Relaxed structures: I4/mcm Nb5Si3(110) on Fm-3m K2Te(111)

4 cells of Nb5Si3(110) on 5 of K2Te(111), with [001] along [1-21]; the film is strained by +1.3% and −1.4% in the plane and +0.2% along its normal. The learned potential PET-MAD placed the film on the substrate, for up to three pairs of terminations. DFT then relaxed up to 6 Å on each side of the interface, with the rest of the substrate held and the rest of the film rigid, and the same atoms of each slab alone.

The interface (40 K, 80 Nb, 48 Si and 20 Te atoms), relaxed in r2SCAN+rVV10:
188
Lattice="0 9.9585 0 -14.3739 -4.9793 0 0 0 44.8" pbc="T T F"
K -8.625 -1.657 7.107
K -11.5 3.322 7.107
K -5.751 3.322 7.107
K -0.001 3.322 7.107
K -2.876 8.302 7.107
Te -11.499 0.001 8.212
Te -5.75 0.001 8.212
Te 0 0.001 8.212
Te -8.624 4.98 8.212
Te -2.875 4.98 8.212
K -11.491 -3.311 9.425
K -14.366 1.669 9.425
K -8.616 1.669 9.425
K -2.867 1.669 9.425
K -5.741 6.648 9.425
K -11.499 0 11.759
K -5.75 0 11.759
K 0 0 11.759
K -8.624 4.979 11.759
K -2.875 4.979 11.759
Te -11.499 -3.32 12.933
Te -8.624 1.66 12.933
Te -2.875 1.66 12.933
Te -5.75 6.639 12.933
Te 0 6.639 12.933
K -8.624 -1.66 14.106
K -11.499 3.319 14.106
K -5.75 3.32 14.106
K 0 3.32 14.106
K -2.875 8.299 14.106
K -11.499 -3.32 16.454
K -8.624 1.66 16.454
K -2.875 1.66 16.454
K -5.75 6.639 16.454
K 0 6.639 16.454
Te -8.624 -1.66 17.627
Te -11.499 3.319 17.627
Te -5.75 3.32 17.627
Te 0 3.32 17.627
Te -2.875 8.299 17.627
K -11.499 0 18.801
K -5.75 0 18.801
K 0 0 18.801
K -8.624 4.979 18.801
K -2.875 4.979 18.801
K -11.708 -3.68 20.007
K -2.666 8.915 20.913
K -8.343 -1.525 21.253
K -0.353 3.07 21.333
K -5.783 3.999 21.425
K -13.262 1.764 21.818
Te -11.666 -1.136 22.123
Te -5.909 0.675 22.146
Te -2.033 5.749 22.102
Te -14.206 4.889 22.465
K -9.603 1.442 22.901
K -3.255 2.776 23.167
K -11.077 5.716 23.238
K -4.189 7.946 23.281
Te -7.881 5.827 23.362
Nb -13.158 -1.573 25.09
Nb -6.108 0.848 25.089
Nb -0.598 0.856 25.114
Nb -13.257 3.416 25.119
Nb -0.707 5.812 25.054
Nb -7.787 -1.682 25.192
Nb -7.768 3.394 25.195
Nb -5.884 5.784 25.302
Si -10.537 3.349 25.694
Si -10.487 -1.617 25.79
Si -3.332 0.815 25.756
Si -3.307 5.828 25.816
Nb -12.016 0.889 26.203
Nb -9.013 0.858 26.247
Nb -1.811 3.354 26.249
Nb -9.012 5.826 26.234
Nb -11.988 -4.092 26.303
Nb -4.827 -1.607 26.335
Nb -4.811 3.281 26.289
Nb -1.847 8.34 26.259
Si -14.093 -2.856 27.184
Si -14.097 -0.367 27.171
Si -6.931 -0.39 27.228
Si -14.119 2.11 27.159
Si -6.923 2.094 27.233
Si -14.112 4.606 27.199
Si -6.908 4.582 27.27
Si -6.916 7.068 27.254
Nb -11.956 -1.602 28.125
Nb -9.069 -1.632 28.141
Nb -4.776 0.852 28.139
Nb -1.873 0.874 28.116
Nb -11.967 3.339 28.109
Nb -9.077 3.336 28.117
Nb -1.86 5.838 28.139
Nb -4.746 5.83 28.163
Si -10.525 0.859 28.394
Si -3.308 3.356 28.413
Si -10.486 5.836 28.406
Si -3.3 8.32 28.424
Nb -13.081 -4.111 29.27
Nb -5.896 -1.632 29.302
Nb -13.102 0.87 29.266
Nb -7.935 0.854 29.295
Nb -5.895 3.339 29.306
Nb -0.727 3.353 29.272
Nb -7.939 5.83 29.296
Nb -0.726 8.332 29.276
Nb -10.51 -2.873 30.738
Si -12.874 -1.627 30.738
Si -8.145 -1.634 30.738
Nb -10.508 -0.387 30.738
Nb -3.323 -0.384 30.738
Si -5.687 0.862 30.738
Si -0.958 0.856 30.738
Nb -10.51 2.106 30.738
Nb -3.321 2.103 30.738
Si -8.145 3.346 30.738
Si -12.874 3.352 30.738
Nb -10.508 4.592 30.738
Nb -3.323 4.595 30.738
Si -5.687 5.842 30.738
Si -0.958 5.835 30.738
Nb -3.321 7.082 30.738
Nb -13.078 -4.12 32.19
Nb -5.891 -1.63 32.19
Nb -13.078 0.859 32.19
Nb -7.942 0.861 32.189
Nb -5.891 3.349 32.19
Nb -0.755 3.351 32.189
Nb -7.942 5.84 32.189
Nb -0.755 8.33 32.189
Si -10.508 0.86 33.085
Si -3.321 3.349 33.085
Si -10.508 5.839 33.085
Si -3.321 8.329 33.085
Nb -12.006 -1.629 33.269
Nb -9.012 -1.631 33.269
Nb -4.819 0.861 33.269
Nb -1.825 0.858 33.269
Nb -9.012 3.348 33.269
Nb -12.006 3.35 33.269
Nb -4.819 5.84 33.269
Nb -1.825 5.837 33.269
Si -14.102 -2.875 34.321
Si -14.102 -0.385 34.321
Si -6.915 -0.385 34.321
Si -14.102 2.104 34.321
Si -6.915 2.105 34.321
Si -14.102 4.595 34.321
Si -6.915 4.594 34.321
Si -6.915 7.084 34.321
Nb -11.952 -4.12 35.23
Nb -4.765 -1.63 35.23
Nb -11.952 0.859 35.23
Nb -9.065 0.858 35.231
Nb -4.765 3.349 35.23
Nb -1.877 3.347 35.231
Nb -9.065 5.837 35.231
Nb -1.877 8.326 35.231
Si -10.509 -1.633 35.426
Si -3.322 0.857 35.426
Si -10.509 3.346 35.426
Si -3.322 5.836 35.426
Nb -13.068 -1.63 36.469
Nb -7.955 -1.632 36.467
Nb -5.88 0.86 36.469
Nb -0.768 0.858 36.467
Nb -13.068 3.349 36.469
Nb -7.955 3.347 36.467
Nb -5.88 5.839 36.469
Nb -0.768 5.837 36.467
Si -12.822 -4.117 37.731
Nb -10.51 -2.863 37.694
Si -5.635 -1.628 37.731
Nb -10.512 -0.401 37.693
Nb -3.323 -0.373 37.694
Si -12.822 0.862 37.731
Si -8.2 0.858 37.734
Nb -10.51 2.117 37.694
Nb -3.325 2.089 37.693
Si -1.013 3.347 37.734
Si -5.635 3.352 37.731
Nb -10.512 4.579 37.693
Nb -3.323 4.606 37.694
Si -8.2 5.837 37.734
Nb -3.325 7.068 37.693
Si -1.013 8.327 37.734

The strained slab of I4/mcm Nb5Si3(110) alone (80 Nb and 48 Si atoms), relaxed in r2SCAN+rVV10:
128
Lattice="0 9.9585 0 -14.3739 -4.9793 0 0 0 25.6" pbc="T T F"
Nb -13.217 -1.621 6.525
Nb -7.805 -1.618 6.525
Nb -6.03 0.869 6.525
Nb -0.618 0.872 6.525
Nb -13.217 3.358 6.525
Nb -7.805 3.362 6.525
Nb -6.03 5.848 6.525
Nb -0.618 5.851 6.525
Si -10.511 -1.619 7.069
Si -3.324 0.87 7.069
Si -10.511 3.36 7.069
Si -3.324 5.85 7.069
Nb -12.009 -4.108 7.56
Nb -4.822 -1.618 7.56
Nb -12.009 0.872 7.56
Nb -9.013 0.869 7.559
Nb -4.822 3.361 7.56
Nb -1.826 3.359 7.559
Nb -9.013 5.849 7.559
Nb -1.826 8.338 7.559
Si -14.104 -2.864 8.562
Si -14.104 -0.374 8.561
Si -6.918 -0.374 8.562
Si -14.104 2.115 8.562
Si -6.918 2.115 8.561
Si -14.104 4.605 8.561
Si -6.918 4.605 8.562
Si -6.918 7.095 8.561
Nb -11.955 -1.617 9.444
Nb -9.067 -1.621 9.444
Nb -4.768 0.872 9.444
Nb -1.88 0.869 9.444
Nb -11.955 3.362 9.444
Nb -9.067 3.358 9.444
Nb -1.88 5.848 9.444
Nb -4.768 5.852 9.444
Si -10.511 0.871 9.717
Si -3.324 3.36 9.717
Si -10.511 5.85 9.717
Si -3.324 8.339 9.717
Nb -13.088 -4.108 10.617
Nb -5.901 -1.618 10.617
Nb -13.088 0.871 10.617
Nb -7.934 0.87 10.617
Nb -5.901 3.361 10.617
Nb -0.747 3.359 10.617
Nb -7.934 5.849 10.617
Nb -0.747 8.338 10.617
Nb -10.512 -2.862 12.06
Si -12.876 -1.616 12.059
Si -8.147 -1.622 12.06
Nb -10.51 -0.376 12.059
Nb -3.325 -0.373 12.06
Si -5.689 0.873 12.059
Si -0.96 0.867 12.06
Nb -10.512 2.117 12.06
Nb -3.323 2.114 12.059
Si -12.876 3.363 12.059
Si -8.147 3.357 12.06
Nb -10.51 4.603 12.059
Nb -3.325 4.607 12.06
Si -0.96 5.846 12.06
Si -5.689 5.853 12.059
Nb -3.323 7.093 12.059
Nb -13.079 -4.109 13.512
Nb -5.893 -1.619 13.512
Nb -13.079 0.87 13.512
Nb -7.943 0.872 13.511
Nb -5.893 3.36 13.512
Nb -0.756 3.362 13.511
Nb -7.943 5.852 13.511
Nb -0.756 8.341 13.511
Si -10.51 0.871 14.406
Si -3.323 3.361 14.406
Si -10.51 5.85 14.406
Si -3.323 8.34 14.406
Nb -12.008 -1.618 14.591
Nb -9.014 -1.62 14.591
Nb -4.821 0.872 14.591
Nb -1.827 0.869 14.591
Nb -12.008 3.361 14.591
Nb -9.014 3.359 14.591
Nb -1.827 5.848 14.591
Nb -4.821 5.851 14.591
Si -14.104 -2.864 15.643
Si -14.104 -0.374 15.643
Si -6.917 -0.374 15.643
Si -14.104 2.116 15.643
Si -6.917 2.116 15.643
Si -14.104 4.606 15.643
Si -6.917 4.605 15.643
Si -6.917 7.095 15.643
Nb -11.954 -4.109 16.552
Nb -4.767 -1.619 16.552
Nb -11.954 0.871 16.552
Nb -9.066 0.869 16.553
Nb -4.767 3.36 16.552
Nb -1.879 3.358 16.553
Nb -9.066 5.848 16.553
Nb -1.879 8.338 16.553
Si -10.511 -1.622 16.748
Si -3.324 0.868 16.748
Si -10.511 3.358 16.748
Si -3.324 5.847 16.748
Nb -13.069 -1.619 17.791
Nb -7.956 -1.621 17.788
Nb -5.882 0.871 17.791
Nb -0.769 0.869 17.788
Nb -13.069 3.36 17.791
Nb -7.956 3.358 17.788
Nb -5.882 5.85 17.791
Nb -0.769 5.848 17.788
Nb -10.512 -2.852 19.016
Nb -10.514 -0.39 19.015
Nb -3.325 -0.362 19.016
Nb -10.512 2.128 19.016
Nb -3.327 2.1 19.015
Nb -10.514 4.59 19.015
Nb -3.325 4.617 19.016
Nb -3.327 7.079 19.015
Si -12.824 -4.106 19.053
Si -5.637 -1.617 19.053
Si -12.824 0.873 19.053
Si -8.202 0.869 19.056
Si -5.637 3.363 19.053
Si -1.015 3.358 19.056
Si -8.202 5.848 19.056
Si -1.015 8.338 19.056

The interface (40 K, 80 Nb, 48 Si and 20 Te atoms), relaxed in r2SCAN+rVV10:
188
Lattice="0 9.9585 0 -14.3739 -4.9793 0 0 0 44.8" pbc="T T F"
K -8.625 -1.657 6.533
K -11.5 3.322 6.533
K -5.751 3.322 6.533
K -0.001 3.322 6.533
K -2.876 8.302 6.533
Te -11.499 0.001 7.639
Te -5.75 0.001 7.639
Te 0 0.001 7.639
Te -8.624 4.98 7.639
Te -2.875 4.98 7.639
K -11.491 -3.311 8.852
K -14.366 1.669 8.852
K -8.616 1.669 8.852
K -2.867 1.669 8.852
K -5.741 6.648 8.852
K -11.499 0 11.186
K -5.75 0 11.186
K 0 0 11.186
K -8.624 4.979 11.186
K -2.875 4.979 11.186
Te -11.499 -3.32 12.36
Te -8.624 1.66 12.36
Te -2.875 1.66 12.36
Te -5.75 6.639 12.36
Te 0 6.639 12.36
K -8.624 -1.66 13.533
K -11.499 3.319 13.533
K -5.75 3.32 13.533
K 0 3.32 13.533
K -2.875 8.299 13.533
K -11.499 -3.32 15.88
K -8.624 1.66 15.88
K -2.875 1.66 15.88
K -5.75 6.639 15.88
K 0 6.639 15.88
Te -8.624 -1.66 17.054
Te -11.499 3.319 17.054
Te -5.75 3.32 17.054
Te 0 3.32 17.054
Te -2.875 8.299 17.054
K -11.499 0 18.228
K -5.75 0 18.228
K 0 0 18.228
K -8.624 4.979 18.228
K -2.875 4.979 18.228
K -5.425 3.299 20.683
K -0.304 3.294 20.683
K -2.869 8.025 20.714
K -8.676 -1.702 21.107
K -11.431 3.276 21.101
Te -5.659 -0.102 21.39
Te -0.076 9.847 21.389
Te -2.862 4.937 22.616
K -2.866 1.259 22.677
Te -10.758 0.27 22.999
Te -9.347 5.251 22.997
K -12.46 -3.163 23.096
K -7.662 1.837 23.077
K -14.233 2.059 23.338
K -5.858 7.047 23.337
Nb -2.859 3.966 25.645
Nb -9.978 -3.424 25.686
Nb -10.058 -0.951 25.669
Nb -10.116 1.555 25.692
Nb -10.032 4.027 25.674
Nb -2.859 6.489 25.666
Si -5.151 0.269 25.835
Si -0.564 0.251 25.835
Nb -2.86 8.955 25.842
Si -7.735 -2.157 25.923
Nb -2.854 1.504 25.892
Si -12.359 2.836 25.92
Si -5.148 5.225 25.931
Si -0.571 5.215 25.931
Si -12.308 -2.185 25.995
Si -7.782 2.782 25.991
Nb -12.6 0.304 27.093
Nb -7.504 0.296 27.074
Nb -5.388 2.768 27.07
Nb -0.328 2.756 27.069
Nb -12.587 5.285 27.075
Nb -7.49 5.273 27.091
Nb -5.378 7.739 27.076
Nb -0.34 7.726 27.076
Si -10.049 0.289 28.019
Si -10.041 5.272 28.018
Si -2.858 2.82 28.08
Si -2.859 7.697 28.069
Nb -11.457 -2.206 28.388
Nb -8.613 -2.198 28.359
Nb -4.294 0.265 28.352
Nb -1.423 0.277 28.351
Nb -11.48 2.765 28.358
Nb -8.632 2.791 28.387
Nb -4.283 5.25 28.368
Nb -1.434 5.26 28.367
Si -13.639 -3.455 29.221
Si -13.641 -0.963 29.223
Si -6.452 -0.961 29.218
Si -13.645 1.525 29.229
Si -6.452 1.525 29.219
Si -13.638 4.017 29.217
Si -6.449 4.017 29.225
Si -6.447 6.505 29.226
Nb -11.541 0.288 30.252
Nb -8.552 0.281 30.256
Nb -4.355 2.763 30.263
Nb -1.362 2.762 30.263
Nb -11.539 5.259 30.256
Nb -8.55 5.264 30.251
Nb -4.355 7.752 30.261
Nb -1.364 7.753 30.262
Si -10.036 -2.209 30.523
Si -2.859 0.282 30.508
Si -10.054 2.769 30.522
Si -2.858 5.26 30.52
Nb -12.614 -2.21 31.364
Nb -7.477 -2.208 31.364
Nb -5.427 0.279 31.364
Nb -0.29 0.281 31.364
Nb -12.614 2.769 31.364
Nb -7.477 2.771 31.364
Nb -5.427 5.259 31.364
Nb -0.29 5.261 31.364
Nb -10.044 -3.457 32.816
Nb -10.046 -0.964 32.817
Nb -2.857 -0.967 32.816
Si -12.41 0.282 32.816
Si -7.681 0.276 32.816
Nb -10.044 1.523 32.816
Nb -2.859 1.526 32.817
Si -5.223 2.772 32.816
Si -0.494 2.766 32.816
Nb -10.046 4.015 32.817
Nb -2.857 4.012 32.816
Si -12.41 5.261 32.816
Si -7.681 5.255 32.816
Nb -2.859 6.505 32.817
Si -0.494 7.745 32.816
Si -5.223 7.751 32.816
Nb -12.594 -2.209 34.229
Nb -7.494 -2.212 34.229
Nb -5.407 0.28 34.229
Nb -0.307 0.277 34.229
Nb -12.594 2.77 34.229
Nb -7.494 2.767 34.229
Nb -5.407 5.26 34.229
Nb -0.307 5.256 34.229
Si -10.044 -2.212 35.131
Si -2.857 0.278 35.131
Si -10.044 2.768 35.131
Si -2.857 5.257 35.131
Nb -11.498 0.28 35.393
Nb -8.588 0.277 35.391
Nb -4.311 2.77 35.393
Nb -1.401 2.767 35.391
Nb -11.498 5.259 35.393
Nb -8.588 5.256 35.391
Nb -4.311 7.749 35.393
Nb -1.401 7.746 35.391
Si -13.637 -3.455 36.28
Si -13.638 -0.966 36.282
Si -6.45 -0.965 36.28
Si -13.637 1.524 36.28
Si -6.451 1.524 36.282
Si -13.638 4.014 36.282
Si -6.45 4.014 36.28
Si -6.451 6.503 36.282
Nb -11.553 -2.209 37.295
Nb -8.534 -2.211 37.297
Nb -4.366 0.281 37.295
Nb -1.347 0.279 37.297
Nb -11.553 2.77 37.295
Nb -8.534 2.769 37.297
Nb -4.366 5.26 37.295
Nb -1.347 5.258 37.297
Si -10.045 0.279 37.761
Si -2.858 2.768 37.761
Si -10.045 5.258 37.761
Si -2.858 7.748 37.761
Nb -12.771 0.279 38.331
Nb -7.32 0.273 38.332
Nb -5.584 2.768 38.331
Nb -0.133 2.763 38.332
Nb -12.771 5.258 38.331
Nb -7.32 5.252 38.332
Nb -5.584 7.748 38.331
Nb -0.133 7.742 38.332

The strained slab of I4/mcm Nb5Si3(110) alone (80 Nb and 48 Si atoms), relaxed in r2SCAN+rVV10:
128
Lattice="0 9.9585 0 -14.3739 -4.9793 0 0 0 25.6" pbc="T T F"
Si -12.334 -2.229 6.568
Si -7.751 -2.239 6.568
Nb -10.044 -0.968 6.561
Si -5.147 0.26 6.568
Si -0.564 0.251 6.568
Nb -10.042 1.481 6.563
Nb -2.857 1.52 6.563
Si -7.751 2.741 6.568
Si -12.334 2.75 6.568
Nb -10.044 4.011 6.561
Nb -2.855 3.969 6.56
Si -5.147 5.24 6.568
Si -0.564 5.23 6.568
Nb -10.042 6.46 6.563
Nb -2.857 6.499 6.563
Nb -2.855 8.949 6.56
Nb -12.577 0.259 7.774
Nb -7.509 0.252 7.775
Nb -5.39 2.749 7.774
Nb -0.322 2.742 7.775
Nb -12.577 5.239 7.774
Nb -7.509 5.231 7.775
Nb -5.39 7.729 7.775
Nb -0.322 7.721 7.775
Si -10.043 0.255 8.841
Si -2.856 2.746 8.841
Si -10.043 5.234 8.841
Si -2.856 7.725 8.841
Nb -11.472 -2.238 9.068
Nb -8.613 -2.23 9.068
Nb -4.285 0.252 9.068
Nb -1.426 0.261 9.068
Nb -11.472 2.741 9.068
Nb -8.613 2.75 9.068
Nb -4.285 5.231 9.068
Nb -1.426 5.24 9.068
Si -13.636 -3.479 9.931
Si -13.636 -0.989 9.93
Si -6.449 -0.989 9.931
Si -13.636 1.501 9.931
Si -6.449 1.501 9.93
Si -13.636 3.99 9.93
Si -6.449 3.99 9.931
Si -6.449 6.48 9.93
Nb -11.549 0.256 10.986
Nb -8.536 0.256 10.985
Nb -4.362 2.746 10.986
Nb -1.349 2.745 10.985
Nb -11.549 5.236 10.986
Nb -8.536 5.235 10.985
Nb -4.362 7.725 10.986
Nb -1.349 7.724 10.985
Si -10.043 -2.234 11.226
Si -2.856 0.255 11.226
Si -10.043 2.745 11.226
Si -2.856 5.235 11.226
Nb -12.611 -2.234 12.081
Nb -7.474 -2.233 12.081
Nb -5.424 0.255 12.081
Nb -0.287 0.257 12.081
Nb -12.611 2.745 12.081
Nb -7.474 2.747 12.081
Nb -5.424 5.234 12.081
Nb -0.287 5.236 12.081
Nb -10.043 -0.988 13.534
Si -12.407 0.258 13.533
Si -7.678 0.252 13.533
Nb -10.041 1.498 13.533
Nb -2.856 1.501 13.534
Si -5.22 2.747 13.533
Si -0.491 2.741 13.533
Nb -10.043 3.991 13.534
Nb -2.854 3.988 13.533
Si -12.407 5.237 13.533
Si -7.678 5.231 13.533
Nb -10.041 6.477 13.533
Nb -2.856 6.481 13.534
Si -5.22 7.727 13.533
Si -0.491 7.72 13.533
Nb -2.854 8.967 13.533
Nb -12.591 -2.233 14.946
Nb -7.492 -2.237 14.946
Nb -5.404 0.256 14.946
Nb -0.304 0.253 14.946
Nb -12.591 2.746 14.946
Nb -7.492 2.743 14.946
Nb -5.404 5.235 14.946
Nb -0.304 5.232 14.946
Si -10.041 -2.236 15.848
Si -2.854 0.254 15.848
Si -10.041 2.744 15.848
Si -2.854 5.233 15.848
Nb -11.495 0.256 16.11
Nb -8.585 0.253 16.108
Nb -4.308 2.745 16.11
Nb -1.398 2.742 16.108
Nb -11.495 5.235 16.11
Nb -8.585 5.232 16.108
Nb -4.308 7.725 16.11
Nb -1.398 7.721 16.108
Si -13.634 -3.479 16.997
Si -13.635 -0.99 16.999
Si -6.447 -0.99 16.997
Si -13.634 1.5 16.997
Si -6.448 1.5 16.999
Si -13.635 3.989 16.999
Si -6.447 3.99 16.997
Si -6.448 6.479 16.999
Nb -11.55 -2.233 18.012
Nb -8.531 -2.235 18.014
Nb -4.363 0.256 18.012
Nb -1.344 0.255 18.014
Nb -11.55 2.746 18.012
Nb -8.531 2.744 18.014
Nb -4.363 5.236 18.012
Nb -1.344 5.234 18.014
Si -10.042 0.254 18.477
Si -2.855 2.744 18.477
Si -10.042 5.234 18.477
Si -2.855 7.723 18.477
Nb -7.317 0.249 19.049
Nb -12.768 0.254 19.047
Nb -5.581 2.744 19.047
Nb -0.131 2.738 19.049
Nb -12.768 5.234 19.047
Nb -7.317 5.228 19.049
Nb -5.581 7.723 19.047
Nb -0.131 7.718 19.049

The interface (40 K, 80 Nb, 48 Si and 20 Te atoms), relaxed in r2SCAN+rVV10:
188
Lattice="0 9.9585 0 -14.3739 -4.9793 0 0 0 44.8" pbc="T T F"
K -8.625 -1.657 6.872
K -11.5 3.322 6.872
K -5.751 3.322 6.872
K -0.001 3.322 6.872
K -2.876 8.302 6.872
Te -11.499 0.001 7.978
Te -5.75 0.001 7.978
Te 0 0.001 7.978
Te -8.624 4.98 7.978
Te -2.875 4.98 7.978
K -11.491 -3.311 9.191
K -14.366 1.669 9.191
K -8.616 1.669 9.191
K -2.867 1.669 9.191
K -5.741 6.648 9.191
K -11.499 0 11.525
K -5.75 0 11.525
K 0 0 11.525
K -8.624 4.979 11.525
K -2.875 4.979 11.525
Te -11.499 -3.32 12.698
Te -8.624 1.66 12.698
Te -2.875 1.66 12.698
Te -5.75 6.639 12.698
Te 0 6.639 12.698
K -8.624 -1.66 13.872
K -11.499 3.319 13.872
K -5.75 3.32 13.872
K 0 3.32 13.872
K -2.875 8.299 13.872
K -11.499 -3.32 16.219
K -8.624 1.66 16.219
K -2.875 1.66 16.219
K -5.75 6.639 16.219
K 0 6.639 16.219
Te -8.624 -1.66 17.393
Te -11.499 3.319 17.393
Te -5.75 3.32 17.393
Te 0 3.32 17.393
Te -2.875 8.299 17.393
K -11.499 0 18.566
K -5.75 0 18.566
K 0 0 18.566
K -8.624 4.979 18.566
K -2.875 4.979 18.566
K -0.111 3.306 20.933
K -2.857 8.285 20.921
K -11.589 3.315 21.021
K -5.756 3.312 21.011
K -8.674 -1.484 21.064
Te -2.88 4.899 21.94
Te -8.673 5.128 21.875
Te -0.102 9.892 21.942
K -11.582 -3.325 22.041
K -5.76 6.63 22.024
Te -11.628 0.086 22.1
Te -5.736 0.081 22.085
K -8.677 1.953 22.915
K -2.73 1.659 23.007
K -0.287 6.647 22.999
Si -12.255 0.203 24.837
Si -5.198 0.207 24.834
Si -12.202 2.784 24.914
Si -5.25 2.781 24.911
Si -12.377 -2.27 24.979
Si -12.283 5.237 24.978
Si -5.175 5.235 24.977
Si -5.082 7.689 24.985
Nb -3.038 4.013 25.947
Nb -0.043 8.989 25.948
Nb -10.196 -3.5 25.983
Si -8.729 -0.965 25.995
Nb -3.03 -0.97 25.961
Nb -10.211 1.492 26.023
Nb -7.243 1.49 26.026
Nb -0.053 4.01 25.957
Nb -7.265 6.456 25.979
Si -1.516 1.512 26.056
Si -8.728 3.963 26.054
Si -1.568 6.494 26.052
Nb -13.36 1.502 26.948
Nb -4.098 1.5 26.948
Nb -13.36 -3.491 27.039
Nb -11.267 -0.998 26.984
Nb -6.191 -0.993 26.984
Nb -4.097 6.463 27.041
Nb -11.285 3.992 27.061
Nb -6.172 3.993 27.058
Nb -8.73 -2.235 28.443
Si -13.542 -0.979 28.436
Si -3.917 -0.981 28.438
Nb -8.729 0.257 28.449
Nb -1.546 0.25 28.449
Nb -1.544 2.751 28.449
Si -13.557 3.973 28.448
Si -3.9 3.973 28.446
Nb -1.538 5.231 28.449
Nb -1.539 7.73 28.449
Si -11.09 -3.468 28.457
Si -11.111 1.489 28.458
Si -6.345 1.491 28.46
Nb -8.729 2.732 28.47
Nb -8.728 5.238 28.465
Si -6.368 6.491 28.455
Nb -13.346 -3.48 29.911
Nb -11.31 -0.992 29.901
Nb -6.148 -0.991 29.902
Nb -13.343 1.503 29.895
Nb -4.112 1.5 29.896
Nb -11.301 3.994 29.913
Nb -6.155 3.996 29.911
Nb -4.111 6.477 29.91
Si -8.728 -0.989 30.798
Si -1.541 1.5 30.798
Si -8.728 3.99 30.798
Si -1.541 6.48 30.798
Nb -10.202 -3.478 30.996
Nb -3.015 -0.988 30.996
Nb -10.202 1.501 30.996
Nb -7.256 1.498 30.996
Nb -3.015 3.991 30.996
Nb -0.069 3.988 30.996
Nb -7.256 6.478 30.996
Nb -0.069 8.967 30.996
Si -12.322 -2.23 32.004
Si -12.323 0.259 32.004
Si -5.135 0.259 32.004
Si -12.322 2.749 32.004
Si -5.136 2.748 32.004
Si -12.323 5.238 32.004
Si -5.135 5.239 32.004
Si -5.136 7.728 32.004
Nb -10.203 -0.989 33.012
Nb -7.255 -0.991 33.015
Nb -3.016 1.501 33.012
Nb -0.069 1.499 33.015
Nb -10.203 3.991 33.012
Nb -7.255 3.988 33.015
Nb -3.016 6.48 33.012
Nb -0.069 6.478 33.015
Si -8.729 1.498 33.207
Si -1.542 3.988 33.207
Si -8.729 6.477 33.207
Si -1.542 8.967 33.207
Nb -11.302 -3.476 34.112
Nb -13.346 -0.99 34.111
Nb -4.115 -0.987 34.112
Nb -11.302 1.503 34.112
Nb -6.159 1.5 34.111
Nb -13.346 3.99 34.111
Nb -4.115 3.993 34.112
Nb -6.159 6.479 34.111
Si -13.565 -3.484 35.545
Nb -8.731 -2.239 35.547
Si -11.084 -0.99 35.544
Si -6.378 -0.994 35.545
Nb -8.73 0.256 35.55
Nb -1.544 0.251 35.547
Si -13.565 1.495 35.545
Si -3.897 1.5 35.544
Nb -8.731 2.74 35.547
Nb -1.543 2.745 35.55
Si -11.084 3.99 35.544
Si -6.378 3.985 35.545
Nb -8.73 5.235 35.55
Nb -1.544 5.23 35.547
Si -3.897 6.479 35.544
Nb -1.543 7.725 35.55
Nb -11.261 -3.48 36.924
Nb -13.383 -0.991 36.926
Nb -4.074 -0.991 36.924
Nb -11.261 1.499 36.924
Nb -6.196 1.499 36.926
Nb -13.383 3.989 36.926
Nb -4.074 3.989 36.924
Nb -6.196 6.478 36.926
Nb -10.124 -0.99 37.945
Nb -7.333 -0.989 37.946
Nb -2.937 1.499 37.945
Nb -0.146 1.5 37.946
Nb -10.124 3.989 37.945
Nb -7.333 3.99 37.946
Nb -2.937 6.479 37.945
Nb -0.146 6.48 37.946
Si -8.726 1.499 37.976
Si -1.539 3.989 37.976
Si -8.726 6.479 37.976
Si -1.539 8.968 37.976
